Relaxed point defects in GaIn3N4 (I-42m)

Each is one defect in a periodic cell, named by the atoms that it adds and removes. Nearby atoms may have rearranged, and its site needn't be the most stable one. Unless it was free, the lattice is the bulk crystal's, which may come from another functional.

Ga in place of one N atom (Ga9In24N31, charge +3, atomic moments summing to 0.7 μB), loosely relaxed in r2SCAN+rVV10:
64
Lattice="-9.7294 0 0 0 -9.7294 0 -4.8647 -4.8647 9.6797" pbc="T T T"
Ga -4.745 -9.726 0.018
In -2.453 -7.272 0.018
Ga -4.837 -4.857 0.012
Ga -0.067 -4.827 0.006
In -7.283 -2.671 0.018
In -2.493 -2.456 0.009
In -7.38 -6.958 0.083
Ga -7.454 -9.609 0.202
N -1.157 -5.977 1.132
N -6.082 -1.095 1.076
N -3.736 -8.577 1.158
N -5.965 -5.908 1.21
N -8.645 -3.769 1.181
N -3.777 -3.705 1.163
N -1.181 -1.144 1.17
In -4.869 -7.284 2.442
In -9.693 -7.22 2.399
In -2.455 -4.845 2.43
In -9.741 -2.426 2.441
In -2.445 -9.692 2.455
In -7.308 -4.826 2.506
In -4.884 -2.42 2.461
In -7.245 -9.772 2.762
N -3.584 -10.993 3.702
N -10.981 -8.393 3.66
N -8.408 -6.167 3.744
N -3.569 -6.149 3.705
N -11.057 -3.542 3.696
N -6.205 -3.502 3.749
N -8.496 -11.059 3.793
N -6.12 -8.377 3.799
Ga -2.452 -12.141 4.812
Ga -2.414 -7.265 4.795
In -9.744 -4.839 4.805
In -4.889 -4.85 4.812
Ga -7.331 -12.157 4.929
In -9.771 -9.702 4.893
In -4.833 -9.726 4.914
Ga -7.298 -7.275 4.908
N -11.002 -6.174 5.942
N -3.609 -3.521 5.938
N -11.067 -11.044 5.984
N -6.186 -11.01 6.008
N -8.434 -8.419 6
N -3.522 -8.366 5.974
N -6.152 -6.129 6.01
N -8.511 -3.553 6.021
In -12.162 -4.841 7.047
In -12.166 -9.711 7.217
In -4.87 -7.31 7.23
In -7.35 -4.853 7.219
In -9.797 -12.144 7.3
In -4.874 -12.149 7.255
In -7.32 -9.722 7.28
In -9.736 -7.285 7.257
N -6.038 -13.442 8.524
N -13.538 -10.764 8.497
N -10.824 -8.645 8.511
N -6.011 -8.542 8.548
N -8.603 -5.986 8.538
N -8.628 -10.874 8.557
N -13.37 -5.919 8.626
N -11.025 -13.512 8.669
Ga -5.185 -5.04 9.512

Ga in place of one N atom (Ga9In24N31, charge -1, atomic moments summing to 0.7 μB), loosely relaxed in r2SCAN+rVV10:
64
Lattice="-9.7294 0 0 0 -9.7294 0 -4.8647 -4.8647 9.6797" pbc="T T T"
In -2.42 -7.293 0.008
In -7.292 -2.42 0.016
Ga -8.656 -8.567 1.047
N -3.724 -8.597 1.143
N -1.169 -5.931 1.139
N -8.591 -3.734 1.142
N -3.747 -3.728 1.148
N -1.258 -1.263 1.12
N -5.941 -1.152 1.137
N -5.893 -5.913 1.164
In -2.427 -9.739 2.417
In -4.856 -7.297 2.434
In -7.297 -4.886 2.418
In -2.463 -4.819 2.433
In -9.717 -2.422 2.414
In -4.846 -2.449 2.438
In -7.156 -9.782 2.565
In -9.906 -7.169 2.625
N -8.405 -11.089 3.746
N -3.549 -11.045 3.716
N -3.562 -6.142 3.714
N -6.151 -3.583 3.702
N -11.043 -3.536 3.704
N -11.14 -8.445 3.804
N -6.074 -8.417 3.803
N -8.43 -6.115 3.777
In -9.716 -9.733 4.797
Ga -7.288 -7.3 4.843
Ga -7.261 -2.475 4.85
Ga -12.156 -12.159 4.862
In -4.81 -9.766 4.892
Ga -2.492 -7.264 4.887
In -4.858 -4.857 4.867
In -9.78 -4.82 4.867
N -8.436 -3.56 5.933
N -6.142 -11.07 5.987
N -11.017 -11.016 5.968
N -8.429 -8.433 5.961
N -3.567 -8.412 5.995
N -6.171 -6.167 5.974
N -11.066 -6.144 5.993
N -3.553 -3.558 6.004
In -9.661 -12.119 7.206
In -12.128 -9.684 7.23
In -7.285 -9.749 7.222
In -9.748 -7.3 7.226
In -4.904 -7.345 7.229
In -7.384 -4.896 7.188
In -4.841 -12.174 7.319
In -12.168 -4.84 7.323
N -10.715 -13.471 8.449
N -6.113 -13.49 8.447
N -13.444 -10.776 8.487
N -8.579 -10.836 8.54
N -10.843 -8.582 8.547
N -6.006 -8.628 8.528
N -13.504 -6.057 8.505
N -8.614 -6.027 8.521
In -11.931 -12.015 9.547
Ga -5.145 -5.074 9.509
In -7.37 -7.381 9.626
Ga -14.578 -9.724 9.677
Ga -9.69 -9.689 9.671
Ga -9.7 -4.87 9.672

In in place of one N atom (Ga8In25N31, charge +2), loosely relaxed in r2SCAN+rVV10:
64
Lattice="-9.7294 0 0 0 -9.7294 0 -4.8647 -4.8647 9.6797" pbc="T T T"
Ga -4.823 -9.721 0.038
In -2.471 -7.274 0.013
Ga -4.802 -4.818 0.01
In -7.276 -2.561 0.033
In -7.798 -9.291 0.444
N -1.108 -6.012 1.103
N -3.746 -8.583 1.156
N -5.916 -5.876 1.222
N -8.625 -3.759 1.157
N -3.747 -3.722 1.182
N -1.22 -1.179 1.167
N -6.076 -1.081 1.16
In -9.654 -7.287 2.354
In -2.416 -4.874 2.411
In -9.737 -2.438 2.432
In -2.464 -9.704 2.452
In -4.867 -7.297 2.451
In -7.302 -4.818 2.492
In -4.87 -2.437 2.468
In -7.154 -9.878 2.942
N -10.975 -8.404 3.641
N -3.565 -11.018 3.721
N -8.398 -6.2 3.7
N -3.552 -6.148 3.685
N -11.05 -3.561 3.689
N -8.51 -11.137 3.849
N -6.186 -3.532 3.761
N -6.059 -8.385 3.861
Ga -12.126 -7.25 4.772
In -9.751 -4.877 4.782
In -4.861 -4.869 4.826
Ga -2.433 -2.438 4.827
In -9.767 -9.715 4.872
Ga -7.291 -7.281 4.896
In -4.781 -9.752 4.956
Ga -7.322 -2.494 4.952
N -11.064 -11.039 5.984
N -6.181 -11.04 6.001
N -8.432 -8.428 5.984
N -3.507 -8.33 5.953
N -11.007 -6.173 5.952
N -6.165 -6.131 6.004
N -8.53 -3.597 6.005
N -3.579 -3.55 5.961
In -12.147 -4.856 7.131
In -12.134 -9.641 7.173
In -9.733 -7.296 7.25
In -4.882 -7.322 7.212
In -7.4 -4.888 7.208
In -4.862 -12.173 7.256
In -9.768 -12.144 7.269
In -7.308 -9.732 7.259
N -13.557 -10.693 8.413
N -6.093 -13.441 8.486
N -8.625 -10.857 8.545
N -10.833 -8.619 8.542
N -6.029 -8.543 8.538
N -8.646 -5.989 8.562
N -13.447 -5.938 8.607
N -10.99 -13.455 8.654
Ga -5.343 -5.14 9.403
In -12.069 -11.608 9.539
Ga -4.922 -9.674 9.668
In -7.395 -7.341 9.676

In in place of one N atom (Ga8In25N31, charge +4), loosely relaxed in r2SCAN+rVV10:
64
Lattice="-9.7294 0 0 0 -9.7294 0 -4.8647 -4.8647 9.6797" pbc="T T T"
In -7.307 -2.46 0.005
N -3.782 -8.585 1.126
N -1.204 -5.931 1.085
N -8.59 -3.781 1.123
N -3.74 -3.74 1.108
N -5.933 -1.2 1.095
N -1.1 -1.097 1.144
N -5.994 -5.991 1.164
In -9.368 -9.381 2.025
In -2.593 -9.736 2.421
In -4.836 -7.253 2.44
In -7.251 -4.831 2.438
In -2.503 -4.825 2.428
In -9.742 -2.596 2.414
In -4.817 -2.506 2.431
In -6.778 -9.889 2.65
In -9.87 -6.792 2.62
N -8.481 -10.941 3.592
N -10.934 -8.474 3.593
N -3.572 -11.057 3.719
N -3.527 -6.172 3.723
N -11.063 -3.57 3.712
N -6.171 -3.527 3.724
N -6.056 -8.369 3.82
N -8.367 -6.063 3.81
Ga -7.293 -12.136 4.85
Ga -12.129 -7.291 4.845
Ga -12.165 -12.166 4.859
In -4.773 -9.751 4.944
Ga -7.3 -7.304 4.889
In -4.863 -4.864 4.852
In -9.757 -4.783 4.924
In -9.742 -9.741 5.001
N -11.056 -11.052 6.006
N -6.177 -11.007 5.97
N -8.426 -8.422 6.008
N -3.456 -8.448 5.982
N -11.005 -6.176 5.967
N -6.163 -6.157 5.978
N -3.566 -3.566 5.971
N -8.472 -3.466 5.971
In -7.377 -4.855 7.149
In -4.868 -12.168 7.224
In -4.857 -7.362 7.158
In -12.164 -4.871 7.22
In -9.762 -12.148 7.319
In -12.143 -9.756 7.322
In -7.304 -9.744 7.281
In -9.743 -7.3 7.282
N -6.068 -13.452 8.465
N -5.975 -8.583 8.521
N -13.445 -6.058 8.475
N -8.586 -5.969 8.523
N -10.909 -13.498 8.573
N -13.492 -10.905 8.57
N -8.607 -10.86 8.56
N -10.859 -8.601 8.564
Ga -5.151 -5.146 9.216
Ga -4.872 -9.722 9.649
In -7.349 -7.346 9.608
In -7.327 -12.175 9.677
In -12.114 -12.115 9.66
Ga -9.735 -9.737 9.667
Ga -9.72 -4.873 9.657

In in place of one N atom (Ga8In25N31, charge -2), loosely relaxed in r2SCAN+rVV10:
64
Lattice="-9.7294 0 0 0 -9.7294 0 -4.8647 -4.8647 9.6797" pbc="T T T"
In -2.405 -7.32 0.044
Ga -9.736 -4.868 0.02
Ga -4.809 -4.818 0.007
In -7.299 -2.464 0.018
In -8.7 -8.481 1.01
N -1.288 -1.327 1.135
N -5.958 -1.169 1.131
N -3.737 -8.615 1.162
N -5.863 -5.878 1.202
N -1.201 -5.915 1.171
N -8.598 -3.758 1.167
N -3.755 -3.721 1.162
In -2.401 -9.736 2.417
In -4.879 -7.319 2.446
In -9.744 -2.461 2.435
In -4.852 -2.454 2.442
In -7.315 -4.91 2.453
In -2.495 -4.822 2.456
In -7.177 -9.862 2.585
In -9.889 -7.091 2.727
N -3.543 -11.053 3.711
N -3.597 -6.15 3.73
N -11.065 -3.554 3.74
N -6.157 -3.58 3.715
N -8.436 -11.117 3.775
N -11.16 -8.43 3.831
N -6.13 -8.435 3.794
N -8.435 -6.039 3.896
In -9.737 -9.726 4.799
Ga -12.175 -12.165 4.882
In -4.836 -9.795 4.867
Ga -7.316 -7.301 4.866
Ga -2.521 -7.265 4.899
In -4.878 -4.862 4.891
Ga -7.27 -2.493 4.872
In -9.808 -4.79 4.952
N -6.149 -11.085 5.999
N -11.023 -11.025 5.977
N -8.444 -8.45 5.982
N -3.595 -8.457 5.951
N -11.103 -6.15 6.02
N -6.183 -6.184 5.988
N -8.421 -3.554 5.984
N -3.565 -3.567 6.025
In -9.656 -12.11 7.218
In -7.304 -9.778 7.236
In -12.143 -9.675 7.208
In -4.941 -7.428 7.186
In -9.766 -7.303 7.232
In -7.366 -4.899 7.227
In -4.85 -12.187 7.345
In -12.205 -4.853 7.372
N -10.709 -13.474 8.443
N -13.501 -6.207 8.426
N -6.069 -13.539 8.51
N -13.462 -10.747 8.477
N -6.036 -8.655 8.538
N -10.841 -8.612 8.546
N -8.633 -6.032 8.526
N -8.578 -10.86 8.577
In -11.865 -11.926 9.519
Ga -5.075 -5.251 9.504
In -7.395 -7.397 9.62
Ga -9.713 -4.871 9.678

In in place of one N atom (Ga8In25N31, charge +3, atomic moments summing to 0.7 μB), loosely relaxed in r2SCAN+rVV10:
64
Lattice="-9.7294 0 0 0 -9.7294 0 -4.8647 -4.8647 9.6797" pbc="T T T"
Ga -4.815 -9.717 0.032
In -2.471 -7.276 0.011
Ga -4.797 -4.813 0.012
In -7.289 -2.572 0.022
In -7.755 -9.306 0.435
N -1.111 -6.019 1.112
N -3.748 -8.583 1.153
N -5.911 -5.872 1.229
N -8.628 -3.763 1.156
N -3.745 -3.713 1.182
N -1.215 -1.172 1.165
N -6.1 -1.066 1.152
In -2.467 -9.707 2.448
In -9.686 -7.28 2.392
In -4.861 -7.295 2.449
In -2.421 -4.874 2.418
In -9.744 -2.441 2.425
In -7.308 -4.821 2.491
In -4.867 -2.441 2.47
In -7.111 -9.904 2.972
N -3.571 -11.016 3.718
N -10.993 -8.414 3.654
N -8.402 -6.199 3.7
N -3.555 -6.15 3.69
N -11.049 -3.558 3.688
N -8.515 -11.127 3.832
N -6.192 -3.529 3.753
N -6.06 -8.375 3.854
Ga -2.406 -7.255 4.783
In -9.752 -4.874 4.784
In -4.869 -4.868 4.821
Ga -2.437 -2.439 4.824
In -9.773 -9.716 4.876
Ga -7.296 -7.28 4.898
Ga -7.324 -2.491 4.946
In -4.775 -9.743 4.958
N -11.068 -11.039 5.985
N -6.182 -11.032 5.993
N -8.435 -8.428 5.982
N -3.516 -8.33 5.969
N -11.007 -6.175 5.95
N -6.17 -6.128 6.004
N -8.526 -3.593 6
N -3.585 -3.55 5.953
In -12.153 -4.858 7.115
In -4.866 -12.173 7.245
In -12.138 -9.645 7.177
In -9.735 -7.296 7.248
In -4.89 -7.314 7.22
In -7.399 -4.883 7.209
In -9.761 -12.142 7.26
In -7.311 -9.731 7.258
N -13.545 -10.723 8.433
N -6.089 -13.437 8.485
N -8.626 -10.857 8.547
N -10.835 -8.619 8.543
N -6.024 -8.554 8.541
N -10.991 -13.459 8.643
N -8.646 -5.989 8.56
N -13.444 -5.93 8.609
Ga -5.331 -5.121 9.415
In -12.017 -11.607 9.518
Ga -4.92 -9.688 9.672
In -7.385 -7.338 9.673

In in place of one N atom (Ga8In25N31, charge -1, atomic moments summing to 0.7 μB), loosely relaxed in r2SCAN+rVV10:
64
Lattice="-9.7294 0 0 0 -9.7294 0 -4.8647 -4.8647 9.6797" pbc="T T T"
In -2.414 -7.307 0.048
Ga -9.722 -4.869 0.027
Ga -4.822 -4.829 0.008
In -7.292 -2.458 0.027
Ga -4.829 -0.017 -0.001
In -8.764 -8.457 0.975
N -1.267 -1.305 1.141
N -5.961 -1.153 1.132
N -3.728 -8.614 1.164
N -5.884 -5.916 1.191
N -1.189 -5.919 1.178
N -8.592 -3.752 1.166
N -3.77 -3.729 1.171
In -2.418 -9.743 2.433
In -7.312 -4.912 2.443
In -9.724 -2.457 2.442
In -4.867 -2.448 2.448
In -4.856 -7.312 2.456
In -2.492 -4.811 2.461
In -7.167 -9.802 2.562
In -9.97 -7.117 2.763
N -8.416 -11.087 3.749
N -3.555 -11.055 3.72
N -3.58 -6.149 3.739
N -6.161 -3.591 3.71
N -11.057 -3.543 3.735
N -6.113 -8.425 3.796
N -8.442 -6.089 3.844
N -11.181 -8.462 3.867
In -9.728 -9.741 4.817
Ga -12.173 -12.163 4.882
In -4.834 -9.785 4.882
Ga -7.309 -7.309 4.866
Ga -2.528 -7.271 4.925
In -4.876 -4.86 4.887
In -9.799 -4.802 4.924
Ga -7.263 -2.478 4.851
N -8.42 -3.554 5.948
N -6.15 -11.082 6.001
N -11.026 -11.029 5.986
N -8.437 -8.451 5.984
N -3.601 -8.445 5.993
N -11.085 -6.156 6.019
N -6.182 -6.181 5.988
N -3.563 -3.569 6.023
In -9.639 -12.112 7.201
In -7.293 -9.769 7.243
In -12.146 -9.687 7.228
In -4.937 -7.399 7.213
In -9.757 -7.31 7.241
In -7.388 -4.902 7.201
In -4.844 -12.181 7.331
In -12.184 -4.849 7.347
N -10.677 -13.496 8.425
N -6.091 -13.522 8.488
N -13.45 -10.78 8.509
N -13.503 -6.137 8.478
N -8.611 -6.042 8.534
N -8.578 -10.857 8.573
N -10.845 -8.608 8.553
N -6.02 -8.65 8.552
Ga -5.189 -5.251 9.435
In -11.826 -11.985 9.488
In -7.393 -7.413 9.639
